Relaxed structures from a DFT study of the reaction SiH2Cl2(g) → SiHCl2* + H* (dissociative adsorption) at the two atoms of one dimer (bare Ge and bare Ge) on clean Si(001)-2×1, with its top three layers of Ge

They can include metastable forms and reference structures, such as a clean host or a free molecule. Learned potentials proposed many of the starting structures, and made any amorphous part.

A slab (Cl2Ge48H34Si65), relaxed in r2SCAN+rVV10 with the first 64 atoms held:
149
Lattice="15.3748 0 0 0 15.3748 0 0 0 27.5" pbc="T T F"
H 1.922 0.789 6
H 5.766 0.789 6
H 9.609 0.789 6
H 13.453 0.789 6
H 1.922 3.055 6
H 5.766 3.055 6
H 9.609 3.055 6
H 13.453 3.055 6
H 1.922 4.633 6
H 5.766 4.633 6
H 9.609 4.633 6
H 13.453 4.633 6
H 1.922 6.899 6
H 5.766 6.899 6
H 9.609 6.899 6
H 13.453 6.899 6
H 1.922 8.476 6
H 5.766 8.476 6
H 9.609 8.476 6
H 13.453 8.476 6
H 1.922 10.742 6
H 5.766 10.742 6
H 9.609 10.742 6
H 13.453 10.742 6
H 1.922 12.32 6
H 5.766 12.32 6
H 9.609 12.32 6
H 13.453 12.32 6
H 1.922 14.586 6
H 5.766 14.586 6
H 9.609 14.586 6
H 13.453 14.586 6
Si 1.922 1.922 6.968
Si 5.766 1.922 6.968
Si 9.609 1.922 6.968
Si 13.453 1.922 6.968
Si 1.922 5.766 6.968
Si 5.766 5.766 6.968
Si 9.609 5.766 6.968
Si 13.453 5.766 6.968
Si 1.922 9.609 6.968
Si 5.766 9.609 6.968
Si 9.609 9.609 6.968
Si 13.453 9.609 6.968
Si 1.922 13.453 6.968
Si 5.766 13.453 6.968
Si 9.609 13.453 6.968
Si 13.453 13.453 6.968
Si 0 1.922 8.327
Si 3.844 1.922 8.327
Si 7.687 1.922 8.327
Si 11.531 1.922 8.327
Si 0 5.766 8.327
Si 3.844 5.766 8.327
Si 7.687 5.766 8.327
Si 11.531 5.766 8.327
Si 0 9.609 8.327
Si 3.844 9.609 8.327
Si 7.687 9.609 8.327
Si 11.531 9.609 8.327
Si 0 13.453 8.327
Si 3.844 13.453 8.327
Si 7.687 13.453 8.327
Si 11.531 13.453 8.327
Si 3.861 0 9.681
Si 7.647 0 9.692
Si 11.547 0 9.682
Si 15.333 0 9.691
Si 3.886 3.844 9.69
Si 7.671 3.843 9.679
Si 11.572 3.844 9.691
Si 15.359 3.844 9.681
Si 3.859 7.687 9.681
Si 7.646 7.686 9.688
Si 11.547 7.687 9.68
Si 15.334 7.687 9.69
Si 3.886 11.531 9.689
Si 7.669 11.534 9.677
Si 11.571 11.531 9.69
Si 15.358 11.532 9.68
Si 1.913 0.001 10.965
Si 9.601 -0.001 10.971
Si 1.932 3.845 10.967
Si 9.616 3.845 10.965
Si 1.912 7.687 10.967
Si 9.598 7.685 10.963
Si 1.931 11.533 10.964
Si 9.613 11.536 10.961
Si 5.745 0 11.11
Si 13.429 -0.001 11.11
Si 5.791 3.843 11.108
Si 13.476 3.843 11.11
Si 5.744 7.687 11.107
Si 13.431 7.685 11.107
Si 5.789 11.532 11.107
Si 13.476 11.531 11.108
Ge 1.922 1.923 12.339
Ge 9.61 1.924 12.34
Ge 1.922 5.766 12.344
Ge 9.616 5.764 12.34
Ge 1.923 9.612 12.338
Ge 9.605 9.615 12.323
Ge 1.923 13.454 12.339
Ge 9.614 13.45 12.347
Ge 5.769 1.922 12.546
Ge 13.453 1.921 12.546
Ge 5.775 5.765 12.543
Ge 13.454 5.765 12.547
Ge 5.772 9.61 12.54
Ge 13.455 9.607 12.541
Ge 5.769 13.452 12.546
Ge 13.453 13.45 12.547
Ge 11.468 5.617 13.946
Ge 7.752 9.461 13.945
Ge 11.455 9.745 13.916
Ge 3.79 9.754 13.946
Ge 0.06 1.78 13.952
Ge 7.749 1.785 13.955
Ge 3.786 2.063 13.951
Ge 11.471 2.058 13.954
Ge 3.793 5.623 13.951
Ge 0.058 5.901 13.959
Ge 7.754 5.911 13.953
Ge 0.06 9.47 13.952
Ge 3.787 13.316 13.951
Ge 11.478 13.307 13.966
Ge 0.061 13.589 13.952
Ge 7.75 13.587 13.958
Ge 2.867 0.001 14.773
Ge 0.98 3.841 14.778
Ge 8.67 3.847 14.773
Ge 2.881 7.689 14.764
Ge 10.58 7.685 14.818
Ge 0.982 11.529 14.773
Ge 8.666 11.522 14.773
Ge 10.555 15.37 14.778
Ge 8.194 0 15.642
Ge 3.342 3.844 15.643
Ge 11.03 3.844 15.644
Ge 0.527 7.688 15.634
Ge 3.342 11.532 15.639
Ge 11.027 11.502 15.634
Ge 0.507 15.372 15.642
Ge 8.186 7.69 15.651
H 11.471 7.749 16.621
H 13.374 9.101 17.362
Si 12.375 8.103 17.774
Cl 13.268 6.369 18.332
Cl 11.177 8.832 19.237

A slab (Cl2Ge48H34Si65), relaxed in r2SCAN+rVV10 with the first 64 atoms held:
149
Lattice="15.3748 0 0 0 15.3748 0 0 0 27.5" pbc="T T F"
H 1.922 0.789 6
H 5.766 0.789 6
H 9.609 0.789 6
H 13.453 0.789 6
H 1.922 3.055 6
H 5.766 3.055 6
H 9.609 3.055 6
H 13.453 3.055 6
H 1.922 4.633 6
H 5.766 4.633 6
H 9.609 4.633 6
H 13.453 4.633 6
H 1.922 6.899 6
H 5.766 6.899 6
H 9.609 6.899 6
H 13.453 6.899 6
H 1.922 8.476 6
H 5.766 8.476 6
H 9.609 8.476 6
H 13.453 8.476 6
H 1.922 10.742 6
H 5.766 10.742 6
H 9.609 10.742 6
H 13.453 10.742 6
H 1.922 12.32 6
H 5.766 12.32 6
H 9.609 12.32 6
H 13.453 12.32 6
H 1.922 14.586 6
H 5.766 14.586 6
H 9.609 14.586 6
H 13.453 14.586 6
Si 1.922 1.922 6.968
Si 5.766 1.922 6.968
Si 9.609 1.922 6.968
Si 13.453 1.922 6.968
Si 1.922 5.766 6.968
Si 5.766 5.766 6.968
Si 9.609 5.766 6.968
Si 13.453 5.766 6.968
Si 1.922 9.609 6.968
Si 5.766 9.609 6.968
Si 9.609 9.609 6.968
Si 13.453 9.609 6.968
Si 1.922 13.453 6.968
Si 5.766 13.453 6.968
Si 9.609 13.453 6.968
Si 13.453 13.453 6.968
Si 0 1.922 8.327
Si 3.844 1.922 8.327
Si 7.687 1.922 8.327
Si 11.531 1.922 8.327
Si 0 5.766 8.327
Si 3.844 5.766 8.327
Si 7.687 5.766 8.327
Si 11.531 5.766 8.327
Si 0 9.609 8.327
Si 3.844 9.609 8.327
Si 7.687 9.609 8.327
Si 11.531 9.609 8.327
Si 0 13.453 8.327
Si 3.844 13.453 8.327
Si 7.687 13.453 8.327
Si 11.531 13.453 8.327
Si 3.864 -0.001 9.682
Si 7.649 0 9.692
Si 11.548 0 9.681
Si 15.335 0.001 9.689
Si 3.885 3.843 9.69
Si 7.67 3.843 9.679
Si 11.572 3.843 9.691
Si 15.357 3.844 9.681
Si 3.861 7.688 9.682
Si 7.646 7.687 9.689
Si 11.547 7.687 9.68
Si 15.334 7.687 9.689
Si 3.885 11.531 9.691
Si 7.666 11.533 9.678
Si 11.569 11.531 9.691
Si 15.357 11.532 9.68
Si 1.915 0.001 10.964
Si 9.603 0.001 10.97
Si 1.931 3.846 10.965
Si 9.616 3.845 10.964
Si 1.912 7.687 10.966
Si 9.599 7.689 10.963
Si 1.93 11.532 10.965
Si 9.611 11.535 10.961
Si 13.432 0.003 11.107
Si 5.788 3.841 11.108
Si 13.475 3.844 11.11
Si 5.744 7.688 11.11
Si 13.431 7.686 11.107
Si 5.788 11.529 11.111
Si 13.474 11.531 11.107
Si 5.747 15.372 11.113
Ge 1.924 1.923 12.336
Ge 9.612 1.924 12.342
Ge 1.924 5.766 12.342
Ge 9.62 5.765 12.334
Ge 1.919 9.61 12.338
Ge 9.603 9.616 12.329
Ge 1.927 13.455 12.338
Ge 9.613 13.451 12.341
Ge 5.77 1.92 12.549
Ge 13.454 1.923 12.548
Ge 5.77 5.763 12.543
Ge 13.454 5.766 12.547
Ge 13.452 9.607 12.543
Ge 13.457 13.455 12.54
Ge 5.77 9.609 12.551
Ge 5.77 13.449 12.551
Ge 11.465 5.63 13.944
Ge 7.756 5.896 13.942
Ge 11.453 9.746 13.92
Ge 0.063 13.592 13.949
Ge 0.064 1.782 13.951
Ge 7.753 1.78 13.959
Ge 3.783 2.059 13.951
Ge 11.472 2.065 13.959
Ge 3.788 5.624 13.954
Ge 0.061 5.9 13.955
Ge 0.056 9.465 13.954
Ge 7.754 9.459 13.958
Ge 3.78 9.746 13.951
Ge 3.785 13.313 13.957
Ge 11.48 13.322 13.95
Ge 7.757 13.576 13.958
Ge 2.862 -0.001 14.776
Ge 10.552 0.003 14.781
Ge 0.986 3.841 14.776
Ge 8.681 3.841 14.776
Ge 2.864 7.684 14.774
Ge 10.579 7.69 14.832
Ge 0.974 11.528 14.771
Ge 8.685 11.519 14.78
Ge 3.345 3.841 15.642
Ge 11.04 3.856 15.647
Ge 0.505 7.684 15.643
Ge 8.18 7.667 15.644
Ge 3.33 11.528 15.641
Ge 11.057 11.524 15.618
Ge 0.503 15.373 15.64
Ge 8.192 15.367 15.643
Cl 11.977 7.825 17.295
H 9.655 9.507 17.619
Si 10.742 9.008 18.475
H 11.594 10.051 19.065
Cl 9.961 7.841 19.946

A slab (Cl2Ge48H34Si65), relaxed in r2SCAN+rVV10 with the first 64 atoms held:
149
Lattice="15.3748 0 0 0 15.3748 0 0 0 27.5" pbc="T T F"
H 1.922 0.789 6
H 5.766 0.789 6
H 9.609 0.789 6
H 13.453 0.789 6
H 1.922 3.055 6
H 5.766 3.055 6
H 9.609 3.055 6
H 13.453 3.055 6
H 1.922 4.633 6
H 5.766 4.633 6
H 9.609 4.633 6
H 13.453 4.633 6
H 1.922 6.899 6
H 5.766 6.899 6
H 9.609 6.899 6
H 13.453 6.899 6
H 1.922 8.476 6
H 5.766 8.476 6
H 9.609 8.476 6
H 13.453 8.476 6
H 1.922 10.742 6
H 5.766 10.742 6
H 9.609 10.742 6
H 13.453 10.742 6
H 1.922 12.32 6
H 5.766 12.32 6
H 9.609 12.32 6
H 13.453 12.32 6
H 1.922 14.586 6
H 5.766 14.586 6
H 9.609 14.586 6
H 13.453 14.586 6
Si 1.922 1.922 6.968
Si 5.766 1.922 6.968
Si 9.609 1.922 6.968
Si 13.453 1.922 6.968
Si 1.922 5.766 6.968
Si 5.766 5.766 6.968
Si 9.609 5.766 6.968
Si 13.453 5.766 6.968
Si 1.922 9.609 6.968
Si 5.766 9.609 6.968
Si 9.609 9.609 6.968
Si 13.453 9.609 6.968
Si 1.922 13.453 6.968
Si 5.766 13.453 6.968
Si 9.609 13.453 6.968
Si 13.453 13.453 6.968
Si 0 1.922 8.327
Si 3.844 1.922 8.327
Si 7.687 1.922 8.327
Si 11.531 1.922 8.327
Si 0 5.766 8.327
Si 3.844 5.766 8.327
Si 7.687 5.766 8.327
Si 11.531 5.766 8.327
Si 0 9.609 8.327
Si 3.844 9.609 8.327
Si 7.687 9.609 8.327
Si 11.531 9.609 8.327
Si 0 13.453 8.327
Si 3.844 13.453 8.327
Si 7.687 13.453 8.327
Si 11.531 13.453 8.327
Si 3.861 0 9.681
Si 7.647 0 9.691
Si 11.548 -0.001 9.682
Si 15.333 0 9.69
Si 3.887 3.844 9.69
Si 7.672 3.843 9.68
Si 11.573 3.844 9.691
Si 15.359 3.844 9.682
Si 3.859 7.687 9.68
Si 7.645 7.686 9.688
Si 11.548 7.687 9.681
Si 15.333 7.687 9.691
Si 3.884 11.531 9.69
Si 7.667 11.534 9.676
Si 11.572 11.531 9.69
Si 15.358 11.531 9.681
Si 1.913 0 10.966
Si 9.601 0 10.969
Si 1.933 3.846 10.966
Si 9.618 3.846 10.966
Si 1.912 7.687 10.968
Si 9.598 7.685 10.962
Si 1.931 11.529 10.967
Si 9.613 11.538 10.958
Si 5.744 0.001 11.109
Si 5.791 3.844 11.109
Si 13.477 3.844 11.11
Si 5.743 7.687 11.106
Si 13.431 7.685 11.109
Si 5.788 11.533 11.107
Si 13.476 11.529 11.108
Si 13.431 15.373 11.11
Ge 1.924 1.923 12.339
Ge 9.609 1.924 12.338
Ge 1.93 5.766 12.343
Ge 9.618 5.765 12.342
Ge 1.922 9.608 12.343
Ge 9.602 9.617 12.318
Ge 1.925 13.452 12.339
Ge 9.614 13.452 12.345
Ge 5.769 1.922 12.547
Ge 13.454 1.92 12.547
Ge 5.773 5.767 12.545
Ge 13.457 5.764 12.55
Ge 5.766 9.609 12.541
Ge 13.456 9.607 12.545
Ge 13.456 13.449 12.546
Ge 5.769 13.454 12.545
Ge 7.751 9.463 13.941
Ge 11.45 9.75 13.911
Ge 0.062 1.78 13.953
Ge 7.751 1.783 13.955
Ge 3.787 2.064 13.952
Ge 11.47 2.057 13.95
Ge 3.793 5.63 13.957
Ge 11.47 5.611 13.95
Ge 0.066 5.902 13.954
Ge 7.755 5.905 13.953
Ge 0.059 9.464 13.959
Ge 3.788 9.748 13.954
Ge 3.787 13.315 13.953
Ge 11.479 13.307 13.961
Ge 0.064 13.586 13.952
Ge 7.749 13.591 13.956
Ge 2.865 0.002 14.772
Ge 0.987 3.84 14.774
Ge 8.673 3.843 14.78
Ge 2.866 7.688 14.78
Ge 10.585 7.685 14.81
Ge 0.986 11.525 14.775
Ge 8.663 11.525 14.77
Ge 10.553 15.37 14.777
Ge 8.193 -0.001 15.642
Ge 3.347 3.845 15.643
Ge 11.034 3.836 15.647
Ge 0.505 7.682 15.647
Ge 8.187 7.69 15.64
Ge 3.346 11.532 15.641
Ge 11.027 11.507 15.627
Ge 0.506 15.37 15.64
H 11.64 7.859 16.568
Si 11.263 8.166 17.998
H 10.191 9.168 18.07
Cl 10.661 6.415 18.829
Cl 12.956 8.861 18.877
